Relaxed crystal structures

TmTaO4 (P2/c), relaxed in HSE06:
{"group": "P2/c", "cell": {"a": 5.059, "b": 5.436, "c": 5.234, "beta": 96.16}, "sites": [["Tm", "2e", 0, 0.2293, 0.25], ["Ta", "2f", 0.5, 0.6944, 0.25], ["O", "4g", 0.2474, 0.086, 0.5967], ["O", "4g", 0.2688, 0.432, 1.0016]]}

Tm2O3 (C2/m), relaxed in HSE06:
{"group": "C2/m", "cell": {"a": 13.73, "b": 3.405, "c": 8.431, "beta": 100.3}, "sites": [["Tm", "4i", 0.6355, 0, 0.4871], ["Tm", "4i", 0.6912, 0, 0.137], ["Tm", "4i", 0.9677, 0, 0.186], ["O", "4i", 0.1272, 0, 0.2812], ["O", "4i", 0.8255, 0, 0.0312], ["O", "4i", 0.7924, 0, 0.3777], ["O", "4i", 0.47, 0, 0.3428], ["O", "2b", 0, 0.5, 0]]}

LiTmO2 (I41/amd), relaxed in HSE06:
{"group": "I4_1/amd", "origin": 1, "cell": {"a": 4.342, "c": 10.227}, "sites": [["Tm", "4a", 0, 0, 0], ["Li", "4b", 0, 0, 0.5], ["O", "8e", 0, 0, 0.2209]]}

CaTm2O4 (Pnma), relaxed in HSE06:
{"group": "Pnma", "cell": {"a": 9.727, "b": 3.3, "c": 11.576}, "sites": [["Ca", "4c", 0.7561, 0.25, 0.6477], ["Tm", "4c", 0.4233, 0.25, 0.1111], ["Tm", "4c", 0.4223, 0.25, 0.6131], ["O", "4c", 0.2132, 0.25, 0.1809], ["O", "4c", 0.1306, 0.25, 0.4793], ["O", "4c", 0.5071, 0.25, 0.7868], ["O", "4c", 0.4224, 0.25, 0.4202]]}

Sr3Tm2O6 (R-3c), relaxed in HSE06:
{"group": "R-3c", "cell": {"a": 10.027, "c": 11.754}, "sites": [["Sr", "18e", 0.3558, 0, 0.25], ["Tm", "6a", 0, 0, 0.25], ["Tm", "6b", 0, 0, 0], ["O", "36f", 0.1765, 0.0202, 0.1204]]}

Ba3Tm2O6 (R-3c), relaxed in HSE06:
{"group": "R-3c", "cell": {"a": 10.523, "c": 11.94}, "sites": [["Ba", "18e", 0.3549, 0, 0.25], ["Tm", "6a", 0, 0, 0.25], ["Tm", "6b", 0, 0, 0], ["O", "36f", 0.1689, 0.0205, 0.1213]]}

Ba3Tm4O9 (R3), relaxed in HSE06:
{"group": "R3", "cell": {"a": 6.006, "c": 24.961}, "sites": [["Ba", "3a", 0, 0, 0.003], ["Ba", "3a", 0, 0, 0.1661], ["Ba", "3a", 0, 0, 0.5805], ["Tm", "3a", 0, 0, 0.4282], ["Tm", "3a", 0, 0, 0.8667], ["Tm", "3a", 0, 0, 0.7422], ["Tm", "3a", 0, 0, 0.3035], ["O", "9b", 0.4231, -0.0178, 0.0314], ["O", "9b", 0.576, 0.0148, 0.1409], ["O", "9b", 0.4526, 0.0014, 0.5847]]}

Ba14Tm5TaO24 (R-3), relaxed in HSE06:
{"group": "R-3", "cell": {"a": 10.527, "c": 24.67}, "sites": [["Ta", "3a", 0, 0, 0], ["Ba", "6c", 0, 0, 0.1292], ["Tm", "6c", 0, 0, 0.2551], ["Tm", "6c", 0, 0, 0.3768], ["Tm", "3b", 0, 0, 0.5], ["Ba", "18f", 0.6429, 0.0032, 0.1238], ["Ba", "18f", 0.3527, 0.0001, 0.3738], ["O", "18f", 0.8409, 0.9933, 0.0472], ["O", "18f", 0.9854, 0.8162, 0.202], ["O", "18f", 0.0271, 0.1686, 0.3148], ["O", "18f", 0.1793, 0.0479, 0.4407]]}

Ba3Tm2O6 (Cmcm), relaxed in HSE06:
{"group": "Cmcm", "cell": {"a": 21.396, "b": 6.103, "c": 6.091}, "sites": [["Ba", "4c", 0, 0.2487, 0.25], ["Ba", "8g", 0.183, 0.2411, 0.25], ["Tm", "8g", 0.1022, 0.7519, 0.25], ["O", "8e", 0.0809, 0, 0], ["O", "8e", 0.4134, 0, 0], ["O", "8g", 0.1985, 0.7816, 0.25]]}

Ba3Tm2O6 (C2/m), relaxed in HSE06:
{"group": "C2/m", "cell": {"a": 22.965, "b": 4.23, "c": 8.426, "beta": 101.05}, "sites": [["Ba", "2b", 0, 0.5, 0], ["Ba", "2d", 0, 0.5, 0.5], ["Ba", "4i", 0.6894, 0, 0.0762], ["Ba", "4i", 0.6921, 0, 0.5824], ["Tm", "4i", 0.0949, 0, 0.2923], ["Tm", "4i", 0.0975, 0, 0.8039], ["O", "4i", -0.0019, 0, 0.2875], ["O", "4i", 0.0878, 0, 0.043], ["O", "4i", 0.5952, 0, 0.3467], ["O", "4i", 0.6023, 0, 0.7488], ["O", "4i", 0.191, 0, 0.3886], ["O", "4i", 0.1981, 0, 0.8746]]}
